Relaxed structures: Fm-3m LaSe(100) on Cmc21 Bi2SiO5(110)

7 cells of LaSe(100) on 3 of Bi2SiO5(110), with [01-3] along [1-12]; the film is strained by +3.6% and −4.5% in the plane and +0.3% along its normal. The learned potential PET-MAD placed the film on the substrate, for up to three pairs of terminations. DFT then relaxed up to 6 Å on each side of the interface, with the rest of the substrate held and the rest of the film rigid, and the same atoms of each slab alone.

The interface (48 Bi, 28 La, 120 O, 28 Se and 24 Si atoms), relaxed in r2SCAN+rVV10:
248
Lattice="5.3101 8.0458 0 -10.6202 8.0458 0 0 0 46.08" pbc="T T F"
Bi -0.464 4.346 6.963
Bi -5.774 12.392 6.963
Bi -0.464 12.392 6.963
O -7.3 5.762 7.451
O -1.99 5.763 7.451
O 3.321 5.763 7.451
O -1.61 2.759 7.553
O -6.92 10.805 7.553
O -1.61 10.805 7.553
O -4.651 3.653 8.568
O 0.659 3.653 8.568
O -7.418 8.29 8.584
O -2.108 8.29 8.584
O 3.202 8.291 8.584
O -4.651 11.699 8.568
Si -7.567 6.719 8.73
Si -2.257 6.719 8.73
Si 3.053 6.719 8.73
Bi -0.267 1.538 8.755
Bi -5.577 9.583 8.755
Bi -0.267 9.583 8.755
O -3.795 6.429 9.294
O 1.515 6.429 9.294
O -3.795 14.475 9.294
O -6.476 6.163 9.854
O -1.166 6.163 9.854
O -6.476 14.209 9.854
Bi -2.869 3.776 10.077
Bi 2.441 3.776 10.077
Bi -2.869 11.821 10.077
Si -4.957 6.205 10.468
Si 0.353 6.205 10.468
Si -4.957 14.251 10.468
O -1.209 2.148 10.566
O -6.519 10.194 10.566
O -1.209 10.194 10.566
O -9.191 10.09 10.756
O -3.881 10.09 10.756
O 1.429 10.09 10.756
O -4.605 4.795 11.147
O 0.705 4.795 11.147
O -4.605 12.841 11.147
O -4.89 7.441 11.49
O 0.421 7.441 11.49
O -4.89 15.487 11.49
Bi -7.974 8.382 11.637
Bi -2.664 8.382 11.637
Bi 2.646 8.382 11.637
Bi -0.008 2.786 12.314
Bi -5.318 10.832 12.314
Bi -0.008 10.832 12.314
O -2.263 3.943 12.384
O -7.573 11.989 12.384
O -2.263 11.989 12.384
O -1.204 1.097 13.197
O -6.515 9.143 13.197
O -1.204 9.143 13.197
O -7.573 6.556 13.328
O -2.263 6.556 13.328
O 3.047 6.556 13.328
O -9.17 9.107 13.295
O -3.86 9.107 13.295
O 1.451 9.107 13.295
Si -2.372 4.976 13.613
Si 2.939 4.976 13.613
Si -2.372 13.022 13.613
Bi -5.289 7.507 13.949
Bi 0.021 7.507 13.949
Bi -5.289 15.553 13.949
O -3.788 4.688 14.411
O 1.522 4.688 14.411
O -3.788 12.733 14.411
O -1.133 4.599 14.656
O -6.443 12.645 14.656
O -1.133 12.645 14.656
Bi -7.944 9.825 15.118
Bi -2.634 9.825 15.118
Bi 2.676 9.825 15.118
Si -5.027 4.311 15.455
Si 0.284 4.311 15.455
Si -5.027 12.357 15.455
O 0.392 2.731 15.739
O -4.918 10.777 15.739
O 0.392 10.777 15.739
O -6.515 8.225 15.772
O -1.204 8.225 15.772
O 4.106 8.225 15.772
O -9.17 8.19 15.87
O -3.86 8.19 15.87
O 1.451 8.19 15.87
O -4.918 5.344 16.683
O 0.392 5.344 16.683
O -4.918 13.39 16.683
Bi -7.944 6.472 16.814
Bi -2.634 6.473 16.814
Bi 2.676 6.473 16.814
Bi 0.021 0.957 17.396
Bi -5.289 9.003 17.396
Bi 0.021 9.003 17.396
O -2.263 2.085 17.526
O -7.573 10.131 17.526
O -2.263 10.131 17.526
O -6.515 7.285 18.339
O -1.204 7.285 18.339
O 4.106 7.285 18.339
O -9.17 7.25 18.437
O -3.86 7.25 18.437
O 1.451 7.25 18.437
O -2.263 4.699 18.47
O 3.047 4.699 18.47
O -2.263 12.744 18.47
Si -2.372 3.119 18.755
Si -7.682 11.165 18.755
Si -2.372 11.165 18.755
Bi -5.289 5.65 19.091
Bi 0.021 5.65 19.091
Bi -5.289 13.696 19.091
O 1.522 2.83 19.553
O -3.788 10.876 19.553
O 1.522 10.876 19.553
O -1.133 2.742 19.798
O -6.443 10.788 19.798
O -1.133 10.788 19.798
Bi -7.944 7.968 20.26
Bi -2.634 7.968 20.26
Bi 2.676 7.968 20.26
Si 0.284 2.453 20.597
Si -5.027 10.499 20.597
Si 0.284 10.499 20.597
O 0.392 0.874 20.881
O -6.514 6.368 20.914
O -1.204 6.368 20.914
O 4.106 6.368 20.914
O -4.918 8.919 20.881
O 0.392 8.919 20.881
O -3.86 6.332 21.012
O 1.451 6.333 21.012
O -3.86 14.378 21.012
O 0.396 3.508 21.787
O -4.946 11.57 21.793
O 0.408 11.553 21.801
Bi -2.706 4.635 21.909
Bi 2.877 4.567 22.032
Bi -2.758 12.596 22.006
Bi 0.08 7.114 22.512
Bi -5.299 7.191 22.52
Bi -5.254 15.183 22.554
O -2.429 8.287 22.662
O -7.614 8.296 22.788
O 2.852 8.107 22.921
O -1.188 5.311 23.425
O 1.445 5.315 23.479
O -6.607 5.517 23.478
O -2.143 2.69 23.579
O -3.817 5.416 23.61
O -2.431 10.925 23.553
O -6.542 13.551 23.607
O -3.904 13.553 23.626
O -7.509 10.862 23.811
Si -2.447 9.35 23.873
Bi 0.011 3.59 24.037
Si 2.932 9.224 24.08
Si -7.61 9.285 24.057
Bi 0.018 11.928 24.242
O -1.063 9.044 24.725
O -3.764 9.043 24.821
O -9.038 9.048 24.924
Bi -5.043 11.998 24.853
O -6.356 8.755 25.049
O 4.256 8.828 25.043
O 1.568 9.082 25.038
Bi 2.594 6.069 25.187
Bi -2.155 5.939 25.348
Bi -7.775 6.229 25.308
O 0.103 6.843 25.373
Si 0.147 8.426 25.63
O -0.92 4.337 25.918
Si -4.949 8.887 25.939
Si 0.308 0.79 25.959
O -6.105 5.108 26.03
O -3.502 12.685 26.209
O -6.429 12.875 26.299
Bi -8.166 11.503 26.574
O -5.149 10.231 26.837
O -4.758 15.542 26.817
Bi -3.778 3.258 26.929
O -4.603 7.656 26.901
Bi -1.589 11.274 26.956
O 0.264 1.951 27.109
O 0.014 8.793 27.191
O -2.773 5.239 27.68
O 1.437 4.965 27.808
La -0.764 3.96 28.157
La -3.8 6.819 28.859
La -9.918 8.199 28.974
La -5.868 10.426 28.984
La 0.17 9.42 29.364
La 2.32 5.792 29.638
Se -6.881 7.59 29.642
Se 3.136 8.757 29.77
Se -3.001 9.742 29.841
La -2.318 12.738 29.804
Se -5.294 13.314 29.805
Se -0.665 6.522 29.918
Se 1.765 2.809 29.999
Se -4.697 4.251 30.12
Se -9.818 8.11 32.725
Se 0.054 9.281 32.729
Se -6.017 10.424 32.717
Se -1.463 3.537 32.807
Se 2.308 5.838 32.768
Se -3.77 6.989 32.769
La -6.787 7.574 32.831
La 3.106 8.732 32.84
Se -2.254 12.729 32.812
La 1.552 2.933 32.903
La -4.486 4.114 32.945
La -0.751 6.404 32.871
La -3.004 9.834 32.868
La -5.287 13.293 32.886
Se 1.556 2.955 35.865
La -1.475 3.528 35.908
Se -4.513 4.104 35.865
La 2.318 5.827 35.908
Se -0.72 6.403 35.865
La -3.751 6.976 35.908
Se -6.789 7.553 35.865
La -9.82 8.126 35.908
Se 3.073 8.702 35.865
La 0.042 9.275 35.908
Se -2.996 9.851 35.865
La -6.027 10.425 35.908
La -2.234 12.724 35.908
Se -5.272 13.3 35.865
La 1.557 2.956 38.768
La -4.512 4.106 38.768
La -0.719 6.404 38.768
La -6.788 7.554 38.768
La 3.074 8.703 38.768
La -2.995 9.852 38.768
La -5.27 13.301 38.768
Se -1.478 3.531 39.067
Se 2.315 5.83 39.067
Se -3.754 6.979 39.067
Se -9.823 8.129 39.067
Se 0.039 9.278 39.067
Se -6.03 10.427 39.067
Se -2.237 12.726 39.067

The strained slab of Fm-3m LaSe(100) alone (28 La and 28 Se atoms), relaxed in r2SCAN+rVV10:
56
Lattice="5.3101 8.0458 0 -10.6202 8.0458 0 0 0 22.4" pbc="T T F"
Se 1.486 2.936 6.478
Se -4.583 4.086 6.478
Se -0.79 6.384 6.478
Se -6.859 7.534 6.478
Se 3.003 8.683 6.478
Se -3.066 9.833 6.478
Se -5.341 13.281 6.478
La -1.548 3.511 6.793
La 2.244 5.81 6.793
La -3.824 6.959 6.793
La -9.893 8.108 6.793
La -0.031 9.258 6.793
La -6.1 10.407 6.793
La -2.307 12.706 6.793
La 1.486 2.936 9.616
La -4.583 4.085 9.616
La -0.79 6.384 9.616
La -6.858 7.533 9.616
La 3.003 8.683 9.616
La -3.066 9.832 9.616
La -5.341 13.28 9.616
Se -1.547 3.51 9.723
Se 2.246 5.809 9.723
Se -3.823 6.958 9.723
Se -9.892 8.107 9.723
Se -0.03 9.257 9.723
Se -6.099 10.406 9.723
Se -2.306 12.705 9.723
Se 1.486 2.935 12.688
La -1.546 3.509 12.731
Se -4.583 4.085 12.688
La 2.247 5.807 12.731
Se -0.79 6.383 12.688
La -3.821 6.957 12.731
Se -6.859 7.533 12.688
La -9.89 8.106 12.731
Se 3.003 8.682 12.688
La -0.029 9.255 12.731
Se -3.066 9.832 12.688
La -6.097 10.405 12.731
La -2.304 12.704 12.731
Se -5.342 13.28 12.688
La 1.486 2.936 15.591
La -4.582 4.086 15.591
La -0.789 6.385 15.591
La -6.858 7.534 15.591
La 3.004 8.683 15.591
La -3.065 9.833 15.591
La -5.341 13.281 15.591
Se -1.548 3.511 15.89
Se 2.245 5.81 15.89
Se -3.824 6.959 15.89
Se -9.893 8.109 15.89
Se -0.031 9.258 15.89
Se -6.1 10.408 15.89
Se -2.307 12.706 15.89
